Relaxed structures: Ca2AsH

One point defect at a time was put into Ca2AsH: As vacancy; As interstitial. The perfect cell has 32 atoms. Its lattice was held, and the atoms relaxed.

A neutral As vacancy in Ca2AsH (P4/mmm), 32-atom cell, relaxed in PBEsol (VASP):
{"group": "I4/mmm", "cell": {"a": 9.416, "c": 15.378}, "sites": [["As", "2a", 0, 0, 0], ["As", "4c", 0, 0.5, 0], ["As", "4d", 0, 0.5, 0.25], ["As", "4e", 0, 0, 0.255], ["Ca", "16n", 0, 0.2491, 0.1242], ["Ca", "16n", 0, 0.255, 0.372], ["H", "16m", 0.2495, 0.2495, 0.3754]]}

A neutral As interstitial in Ca2AsH (P4/mmm), 32-atom cell, spin-polarized, relaxed in PBEsol (VASP):
33
Lattice="9.4165 0 0 0 -9.4165 0 -4.7082 -4.7082 -7.6892" pbc="T T T"
Ca 2.255 -9.445 -7.688
Ca -0.052 -7.137 -7.688
Ca 4.675 -7.063 -7.65
Ca 2.33 -4.717 -7.65
H 4.698 -4.694 -7.657
As 2.442 -11.841 -5.767
As -2.334 -11.727 -5.767
As -0.549 -9.943 -5.767
As 2.283 -7.109 -5.767
As -2.448 -6.951 -5.767
Ca 4.675 -7.063 -3.884
Ca 2.33 -4.717 -3.884
H 4.698 -4.694 -3.877
Ca 2.255 -9.445 -3.846
H 4.671 -9.412 -3.798
Ca -0.052 -7.137 -3.846
H -0.019 -4.722 -3.798
Ca 7.05 -4.718 -3.775
Ca 4.675 -2.342 -3.775
Ca 7.049 -9.388 -3.652
Ca 0.005 -2.345 -3.652
H 0.068 -9.324 -3.044
As 2.333 -7.06 -1.962
As 7.061 -7.04 -1.922
As 7.041 -2.352 -1.882
As 2.353 -2.332 -1.922
H 4.776 -4.616 -0.801
Ca 4.713 -7.053 -0.193
Ca 2.34 -4.68 -0.193
Ca 2.341 -9.426 -0.07
Ca -0.033 -7.051 -0.07
H 4.689 -9.43 -0.046
H 9.379 -4.704 -0.046
